Relaxed surfaces of Ru2PtPdTe8 (P-1)

Miller indices refer to the conventional cell with roughly a = 6.5 Å, b = 6.5 Å, c = 6.5 Å, alpha = 90.0°, beta = 89.5°, gamma = 90.0°. A slab's termination, or an adsorbate's site, needn't be the most stable one. Unless it was free, the lattice is the bulk crystal's, which may come from another functional.

A (100) slab (2 Pd, 2 Pt, 4 Ru and 16 Te atoms), relaxed in RPBE with the first 12 atoms held:
24
Lattice="6.624 0 0 0.0078 6.6464 0 0 0 26.0648" pbc="T T F"
Te 2.618 4.136 10.409
Te 5.912 5.788 10.405
Pd 0.112 3.288 11.316
Pt 3.428 6.611 11.316
Te 0.936 0.788 12.227
Te 4.23 2.44 12.222
Te 4.351 5.71 13.838
Te 1.03 4.159 13.853
Ru 3.46 3.276 14.63
Ru 0.152 6.599 14.63
Te 2.568 0.842 15.421
Te 5.889 2.393 15.406
Te 1.092 4.233 7.204
Te 4.4 5.683 7.212
Ru 3.427 3.362 8.148
Ru 0.108 6.557 8.143
Te 2.572 0.847 8.63
Te 5.886 2.42 8.572
Te 2.894 4.074 17.213
Te 6.182 5.814 17.202
Pt 3.677 0.02 17.822
Pd 0.367 3.169 17.855
Te 1.333 0.852 18.918
Te 4.596 2.283 18.917

A (100) slab (2 Pd, 2 Pt, 4 Ru and 16 Te atoms), relaxed in RPBE with the first 16 atoms held:
24
Lattice="6.624 0 0 0.0078 6.6464 0 0 0 26.0648" pbc="T T F"
Te 1.333 0.852 5.896
Te 4.596 2.283 5.898
Pt 3.677 0.02 6.993
Pd 0.367 3.169 6.96
Te 2.894 4.074 7.602
Te 6.182 5.814 7.612
Te 2.568 0.842 9.393
Te 5.889 2.393 9.408
Ru 3.46 3.276 10.185
Ru 0.152 6.599 10.185
Te 1.03 4.159 10.962
Te 4.351 5.71 10.977
Te 0.936 0.788 12.588
Te 4.23 2.44 12.593
Pd 0.112 3.288 13.499
Pt 3.428 6.611 13.499
Te 2.643 4.124 14.372
Te 5.958 5.796 14.378
Te 2.6 0.843 16.159
Te 5.911 2.42 16.221
Ru 3.452 3.36 16.64
Ru 0.136 6.555 16.649
Te 1.121 4.233 17.584
Te 4.428 5.678 17.574

A (100) slab with CO added as an adsorbate (1 C, 1 O, 2 Pd, 2 Pt, 4 Ru and 16 Te atoms), relaxed in RPBE with the first 16 atoms held:
26
Lattice="6.624 0 0 0.0078 6.6464 0 0 0 26.0648" pbc="T T F"
Te 1.333 0.852 5.896
Te 4.596 2.283 5.898
Pt 3.677 0.02 6.993
Pd 0.367 3.169 6.96
Te 2.894 4.074 7.602
Te 6.182 5.814 7.612
Te 2.568 0.842 9.393
Te 5.889 2.393 9.408
Ru 3.46 3.276 10.185
Ru 0.152 6.599 10.185
Te 1.03 4.159 10.962
Te 4.351 5.71 10.977
Te 0.936 0.788 12.588
Te 4.23 2.44 12.593
Pd 0.112 3.288 13.499
Pt 3.428 6.611 13.499
Te 5.955 5.809 14.348
Te 2.624 4.125 14.364
Te 2.618 0.841 16.117
Te 5.883 2.468 16.151
Ru 3.425 3.358 16.637
Ru 0.141 6.618 16.862
Te 1.088 4.151 17.618
Te 4.335 5.669 17.628
C 0.435 0.522 18.624
O 0.597 0.859 19.727
